Relaxed structures from a DFT study of CH3CNCH3 adsorbed on Ni/Si-terminated NiSi(111)

They can include metastable forms and reference structures, such as a clean host or a free molecule. Learned potentials proposed many of the starting structures, and made any amorphous part.

A slab (C3H6NNi42Si48), relaxed in rev-vdW-DF2 with the first 51 atoms held:
100
Lattice="12.2077 0 0 -3.6401 9.4845 0 0 0 25" pbc="T T F"
Si 10.925 0.632 6
Si 5.643 3.794 6
Si 0.36 6.955 6
Ni 10.224 2.833 6.214
Ni 4.942 5.995 6.214
Ni -0.341 9.156 6.214
Si 5.426 0.475 6.349
Si 0.144 3.637 6.349
Si 7.069 6.798 6.349
Si 1.746 1.488 6.425
Si 8.671 4.65 6.425
Si 3.389 7.811 6.425
Ni 3.874 2.291 6.56
Ni -1.409 5.453 6.56
Ni 5.516 8.614 6.56
Si 8.455 1.331 6.774
Si 3.172 4.492 6.774
Si -2.11 7.654 6.774
Ni 6.365 2.25 7.511
Ni 1.083 5.412 7.511
Ni 8.008 8.573 7.511
Ni -0.119 1.743 7.78
Ni 6.806 4.905 7.78
Ni 1.523 8.066 7.78
Si 9.998 2.662 8.517
Si 4.716 5.824 8.517
Si -0.567 8.985 8.517
Ni 2.372 1.702 8.731
Ni 9.297 4.863 8.731
Ni 4.015 8.025 8.731
Si 6.102 0.357 8.942
Si 4.499 2.505 8.866
Si 0.82 3.518 8.942
Si -0.783 5.667 8.866
Si 7.745 6.68 8.942
Si 6.142 8.828 8.866
Ni 8.229 1.16 9.077
Ni 2.947 4.321 9.077
Ni -2.336 7.483 9.077
Si 0.603 0.2 9.291
Si 7.528 3.361 9.291
Si 2.246 6.522 9.291
Ni 10.721 1.119 10.028
Ni 5.438 4.28 10.028
Ni 0.156 7.441 10.028
Ni 4.236 0.612 10.296
Ni -1.046 3.773 10.296
Ni 5.879 6.934 10.296
Si 2.147 1.531 11.033
Si 9.072 4.692 11.033
Si 3.789 7.854 11.033
Ni 6.736 0.56 11.211
Ni 1.435 3.727 11.239
Ni 8.35 6.892 11.28
Si 8.868 1.363 11.407
Si 3.567 4.489 11.401
Si -1.708 7.647 11.419
Si 5.181 2.364 11.473
Si -0.094 5.528 11.512
Si 6.815 8.71 11.457
Ni 0.38 0.004 11.587
Ni 7.31 3.167 11.575
Ni 2.041 6.349 11.596
Si -0.314 2.226 11.793
Si 6.625 5.379 11.764
Si 1.327 8.559 11.777
Ni -0.802 9.441 12.53
Ni 9.783 3.144 12.556
Ni 4.464 6.269 12.551
Ni 3.296 2.567 12.826
Ni 4.926 8.954 12.799
Ni -1.974 5.767 12.884
Si 6.561 0.283 13.603
Si 1.303 3.426 13.637
Ni 5.735 2.498 13.703
Si 8.165 6.563 13.691
Ni 7.344 8.794 13.708
Ni 0.522 5.683 13.755
Si 7.868 3.176 13.934
Ni 6.427 4.985 13.934
Si -2.715 9.483 13.938
Si 9.514 1.218 14.012
Ni -0.485 1.839 13.983
Si 4.221 4.326 13.971
Ni 1.138 8.185 13.95
Si 2.69 6.401 14.094
Si -1.05 7.552 14.051
Si 4.199 0.885 14.23
Si -1.033 4.066 14.239
Si 5.729 7.243 14.169
C 3.529 6.875 15.741
N 4.803 7.244 15.763
H 1.73 6.437 16.824
H 6.522 7.895 16.77
C 2.753 6.784 17.017
C 5.491 7.603 17.008
H 2.693 7.769 17.512
H 4.988 8.453 17.494
H 3.24 6.092 17.725
H 5.51 6.75 17.704

A slab (C3H6NNi42Si48), relaxed in rev-vdW-DF2 with the first 51 atoms held:
100
Lattice="12.2077 0 0 -3.6401 9.4845 0 0 0 25" pbc="T T F"
Si 10.925 0.632 6
Si 5.643 3.794 6
Si 0.36 6.955 6
Ni 10.224 2.833 6.214
Ni 4.942 5.995 6.214
Ni -0.341 9.156 6.214
Si 5.426 0.475 6.349
Si 0.144 3.637 6.349
Si 7.069 6.798 6.349
Si 1.746 1.488 6.425
Si 8.671 4.65 6.425
Si 3.389 7.811 6.425
Ni 3.874 2.291 6.56
Ni -1.409 5.453 6.56
Ni 5.516 8.614 6.56
Si 8.455 1.331 6.774
Si 3.172 4.492 6.774
Si -2.11 7.654 6.774
Ni 6.365 2.25 7.511
Ni 1.083 5.412 7.511
Ni 8.008 8.573 7.511
Ni -0.119 1.743 7.78
Ni 6.806 4.905 7.78
Ni 1.523 8.066 7.78
Si 9.998 2.662 8.517
Si 4.716 5.824 8.517
Si -0.567 8.985 8.517
Ni 2.372 1.702 8.731
Ni 9.297 4.863 8.731
Ni 4.015 8.025 8.731
Si 6.102 0.357 8.942
Si 4.499 2.505 8.866
Si 0.82 3.518 8.942
Si -0.783 5.667 8.866
Si 7.745 6.68 8.942
Si 6.142 8.828 8.866
Ni 8.229 1.16 9.077
Ni 2.947 4.321 9.077
Ni -2.336 7.483 9.077
Si 0.603 0.2 9.291
Si 7.528 3.361 9.291
Si 2.246 6.522 9.291
Ni 10.721 1.119 10.028
Ni 5.438 4.28 10.028
Ni 0.156 7.441 10.028
Ni 4.236 0.612 10.296
Ni -1.046 3.773 10.296
Ni 5.879 6.934 10.296
Si 2.147 1.531 11.033
Si 9.072 4.692 11.033
Si 3.789 7.854 11.033
Ni 6.718 0.566 11.239
Ni 8.379 6.883 11.211
Ni 1.425 3.731 11.28
Si 8.849 1.328 11.401
Si 3.574 4.486 11.419
Si -1.697 7.686 11.407
Si 5.188 2.367 11.512
Si -0.11 5.549 11.457
Si 6.823 8.687 11.473
Ni 0.385 0.006 11.575
Ni 7.324 3.188 11.597
Ni 2.023 6.327 11.587
Si -0.3 2.218 11.764
Si 6.61 5.397 11.777
Si 1.328 8.549 11.793
Ni 4.48 6.279 12.53
Ni 9.746 3.108 12.551
Ni -0.782 9.467 12.556
Ni -1.999 5.792 12.798
Ni 4.939 8.89 12.826
Ni 3.309 2.605 12.884
Si 6.586 0.264 13.637
Si 8.203 6.606 13.603
Si 1.24 3.402 13.691
Ni 0.419 5.632 13.709
Ni 7.378 8.82 13.703
Ni 5.804 2.521 13.755
Si 0.943 0.014 13.934
Ni -0.498 1.824 13.934
Si 2.567 6.321 13.938
Si 9.504 1.164 13.971
Ni 6.421 5.023 13.951
Si -1.051 7.541 14.012
Ni 1.158 8.161 13.983
Si 7.972 3.238 14.093
Si 4.233 4.39 14.051
Si 4.249 0.905 14.239
Si -1.197 4.082 14.169
Si 5.842 7.207 14.23
C 8.809 3.714 15.74
N 10.083 4.085 15.762
H 7.013 3.268 16.823
H -0.411 4.751 16.768
C 8.034 3.621 17.016
C -1.439 4.449 17.007
H 7.969 4.606 17.509
H -1.949 5.293 17.495
H 8.524 2.931 17.725
H 10.797 3.596 17.702

A slab (C3H6NNi42Si48), relaxed in rev-vdW-DF2 with the first 51 atoms held:
100
Lattice="12.2077 0 0 -3.6401 9.4845 0 0 0 25" pbc="T T F"
Si 10.925 0.632 6
Si 5.643 3.794 6
Si 0.36 6.955 6
Ni 10.224 2.833 6.214
Ni 4.942 5.995 6.214
Ni -0.341 9.156 6.214
Si 5.426 0.475 6.349
Si 0.144 3.637 6.349
Si 7.069 6.798 6.349
Si 1.746 1.488 6.425
Si 8.671 4.65 6.425
Si 3.389 7.811 6.425
Ni 3.874 2.291 6.56
Ni -1.409 5.453 6.56
Ni 5.516 8.614 6.56
Si 8.455 1.331 6.774
Si 3.172 4.492 6.774
Si -2.11 7.654 6.774
Ni 6.365 2.25 7.511
Ni 1.083 5.412 7.511
Ni 8.008 8.573 7.511
Ni -0.119 1.743 7.78
Ni 6.806 4.905 7.78
Ni 1.523 8.066 7.78
Si 9.998 2.662 8.517
Si 4.716 5.824 8.517
Si -0.567 8.985 8.517
Ni 2.372 1.702 8.731
Ni 9.297 4.863 8.731
Ni 4.015 8.025 8.731
Si 6.102 0.357 8.942
Si 4.499 2.505 8.866
Si 0.82 3.518 8.942
Si -0.783 5.667 8.866
Si 7.745 6.68 8.942
Si 6.142 8.828 8.866
Ni 8.229 1.16 9.077
Ni 2.947 4.321 9.077
Ni -2.336 7.483 9.077
Si 0.603 0.2 9.291
Si 7.528 3.361 9.291
Si 2.246 6.522 9.291
Ni 10.721 1.119 10.028
Ni 5.438 4.28 10.028
Ni 0.156 7.441 10.028
Ni 4.236 0.612 10.296
Ni -1.046 3.773 10.296
Ni 5.879 6.934 10.296
Si 2.147 1.531 11.033
Si 9.072 4.692 11.033
Si 3.789 7.854 11.033
Ni 6.719 0.542 11.232
Ni 1.435 3.714 11.219
Ni 8.373 6.904 11.244
Si 8.856 1.329 11.416
Si 3.561 4.472 11.421
Si -1.694 7.673 11.422
Si 5.163 2.355 11.507
Si -0.103 5.525 11.485
Si 6.814 8.698 11.487
Ni 0.373 0.006 11.593
Ni 7.313 3.156 11.578
Ni 2.034 6.325 11.582
Si 6.664 5.383 11.707
Si -0.305 2.23 11.796
Si 1.297 8.551 11.793
Ni 9.784 3.115 12.529
Ni 4.513 6.245 12.465
Ni -0.827 9.475 12.563
Ni -1.986 5.771 12.843
Ni 4.912 8.905 12.841
Ni 3.295 2.659 12.924
Si 6.526 0.24 13.63
Si 1.274 3.462 13.64
Ni 5.735 2.488 13.747
Ni 0.466 5.699 13.704
Si 8.201 6.585 13.659
Ni 6.583 4.912 13.835
Ni 7.309 8.764 13.764
Si 2.578 6.549 13.945
Si 9.52 1.187 14.014
Ni -0.497 1.839 13.98
Si 7.892 3.047 13.957
Si 4.364 4.41 14.037
Si -1.095 7.547 14.044
Ni 1.073 8.232 13.986
Si -2.752 9.483 13.956
Si -1.063 4.065 14.214
Si 5.742 7.124 14.194
Si 4.167 0.936 14.257
C 3.703 5.746 15.356
N 4.813 6.669 15.626
H 2.222 4.501 16.308
C 3.007 5.215 16.596
H 3.785 8.18 16.719
C 4.699 7.557 16.778
H 5.57 8.229 16.794
H 3.728 4.69 17.246
H 2.526 6.012 17.184
H 4.681 6.995 17.724

A slab (C3H6NNi42Si48), relaxed in rev-vdW-DF2 with the first 51 atoms held:
100
Lattice="12.2077 0 0 -3.6401 9.4845 0 0 0 25" pbc="T T F"
Si 10.925 0.632 6
Si 5.643 3.794 6
Si 0.36 6.955 6
Ni 10.224 2.833 6.214
Ni 4.942 5.995 6.214
Ni -0.341 9.156 6.214
Si 5.426 0.475 6.349
Si 0.144 3.637 6.349
Si 7.069 6.798 6.349
Si 1.746 1.488 6.425
Si 8.671 4.65 6.425
Si 3.389 7.811 6.425
Ni 3.874 2.291 6.56
Ni -1.409 5.453 6.56
Ni 5.516 8.614 6.56
Si 8.455 1.331 6.774
Si 3.172 4.492 6.774
Si -2.11 7.654 6.774
Ni 6.365 2.25 7.511
Ni 1.083 5.412 7.511
Ni 8.008 8.573 7.511
Ni -0.119 1.743 7.78
Ni 6.806 4.905 7.78
Ni 1.523 8.066 7.78
Si 9.998 2.662 8.517
Si 4.716 5.824 8.517
Si -0.567 8.985 8.517
Ni 2.372 1.702 8.731
Ni 9.297 4.863 8.731
Ni 4.015 8.025 8.731
Si 6.102 0.357 8.942
Si 4.499 2.505 8.866
Si 0.82 3.518 8.942
Si -0.783 5.667 8.866
Si 7.745 6.68 8.942
Si 6.142 8.828 8.866
Ni 8.229 1.16 9.077
Ni 2.947 4.321 9.077
Ni -2.336 7.483 9.077
Si 0.603 0.2 9.291
Si 7.528 3.361 9.291
Si 2.246 6.522 9.291
Ni 10.721 1.119 10.028
Ni 5.438 4.28 10.028
Ni 0.156 7.441 10.028
Ni 4.236 0.612 10.296
Ni -1.046 3.773 10.296
Ni 5.879 6.934 10.296
Si 2.147 1.531 11.033
Si 9.072 4.692 11.033
Si 3.789 7.854 11.033
Ni 6.718 0.554 11.218
Ni 1.446 3.741 11.243
Ni 8.363 6.865 11.231
Si 8.845 1.309 11.42
Si 3.586 4.507 11.419
Si -1.708 7.658 11.415
Si 5.184 2.365 11.489
Si -0.112 5.538 11.484
Si 6.811 8.68 11.507
Ni 7.324 3.164 11.586
Ni 2.015 6.328 11.592
Ni -3.252 9.481 11.579
Si -0.267 2.225 11.713
Si 6.581 5.39 11.79
Si 1.338 8.553 11.795
Ni 9.785 3.087 12.476
Ni -0.78 9.444 12.536
Ni 4.458 6.304 12.557
Ni 3.301 2.609 12.85
Ni -2.018 5.754 12.842
Ni 4.936 8.956 12.901
Si 6.57 0.298 13.642
Si 8.164 6.567 13.631
Ni 5.78 2.541 13.705
Si 1.262 3.415 13.652
Ni -0.364 1.749 13.835
Ni 0.387 5.608 13.757
Ni 7.37 8.812 13.752
Si 7.904 3.428 13.948
Si 4.191 4.385 14.044
Ni 6.356 5.074 13.982
Si 2.534 6.328 13.952
Si -1.046 7.52 14.016
Ni 1.146 8.167 13.98
Si -2.68 9.386 13.957
Si 9.61 1.228 14.056
Si 4.238 0.912 14.208
Si -1.2 3.998 14.184
Si 5.802 7.257 14.258
C 8.976 2.64 15.379
N 10.162 3.457 15.638
H 7.318 1.643 16.321
C 8.207 2.218 16.616
C 10.812 3.388 16.944
H -0.501 4.026 16.924
H 11.129 2.36 17.195
H 7.861 3.094 17.19
H 8.815 1.584 17.282
H 10.147 3.757 17.741

A slab (C3H6NNi42Si48), relaxed in rev-vdW-DF2 with the first 51 atoms held:
100
Lattice="12.2077 0 0 -3.6401 9.4845 0 0 0 25" pbc="T T F"
Si 10.925 0.632 6
Si 5.643 3.794 6
Si 0.36 6.955 6
Ni 10.224 2.833 6.214
Ni 4.942 5.995 6.214
Ni -0.341 9.156 6.214
Si 5.426 0.475 6.349
Si 0.144 3.637 6.349
Si 7.069 6.798 6.349
Si 1.746 1.488 6.425
Si 8.671 4.65 6.425
Si 3.389 7.811 6.425
Ni 3.874 2.291 6.56
Ni -1.409 5.453 6.56
Ni 5.516 8.614 6.56
Si 8.455 1.331 6.774
Si 3.172 4.492 6.774
Si -2.11 7.654 6.774
Ni 6.365 2.25 7.511
Ni 1.083 5.412 7.511
Ni 8.008 8.573 7.511
Ni -0.119 1.743 7.78
Ni 6.806 4.905 7.78
Ni 1.523 8.066 7.78
Si 9.998 2.662 8.517
Si 4.716 5.824 8.517
Si -0.567 8.985 8.517
Ni 2.372 1.702 8.731
Ni 9.297 4.863 8.731
Ni 4.015 8.025 8.731
Si 6.102 0.357 8.942
Si 4.499 2.505 8.866
Si 0.82 3.518 8.942
Si -0.783 5.667 8.866
Si 7.745 6.68 8.942
Si 6.142 8.828 8.866
Ni 8.229 1.16 9.077
Ni 2.947 4.321 9.077
Ni -2.336 7.483 9.077
Si 0.603 0.2 9.291
Si 7.528 3.361 9.291
Si 2.246 6.522 9.291
Ni 10.721 1.119 10.028
Ni 5.438 4.28 10.028
Ni 0.156 7.441 10.028
Ni 4.236 0.612 10.296
Ni -1.046 3.773 10.296
Ni 5.879 6.934 10.296
Si 2.147 1.531 11.033
Si 9.072 4.692 11.033
Si 3.789 7.854 11.033
Ni 1.454 3.721 11.217
Ni 8.363 6.89 11.24
Ni 6.702 0.566 11.278
Si 8.853 1.319 11.419
Si 3.587 4.524 11.413
Si -1.712 7.663 11.403
Si 5.17 2.386 11.459
Si -0.1 5.527 11.467
Si 6.829 8.688 11.525
Ni 0.394 0.019 11.577
Ni 7.306 3.165 11.589
Ni 2.029 6.329 11.572
Si -0.314 2.23 11.769
Si 6.611 5.389 11.79
Si 1.331 8.54 11.777
Ni 9.766 3.113 12.527
Ni 4.502 6.309 12.56
Ni -0.831 9.449 12.577
Ni 3.285 2.633 12.812
Ni -1.985 5.725 12.816
Ni 4.947 8.927 12.891
Si 1.271 3.431 13.608
Si 8.236 6.594 13.635
Si 6.515 0.246 13.689
Ni 5.711 2.481 13.7
Ni 0.456 5.657 13.695
Ni 7.465 8.85 13.774
Ni -0.506 1.862 13.939
Si 7.855 3.16 13.941
Si 2.584 6.346 13.933
Si 9.513 1.23 14.045
Si 4.239 4.384 14.015
Ni 6.448 5.006 13.981
Si -1.072 7.488 13.954
Ni 1.136 8.148 13.953
Si 1.061 0.128 14.107
Si 4.102 0.928 14.203
Si -1.084 4.049 14.226
Si 5.899 7.232 14.241
N 1.873 0.547 15.763
C 3.146 0.887 15.838
H 0.02 0.161 16.665
C 1.035 0.451 16.965
H 4.842 1.464 17.02
C 3.776 1.239 17.148
H 0.987 1.421 17.483
H 3.288 2.128 17.586
H -2.199 9.177 17.653
H 3.67 0.42 17.88
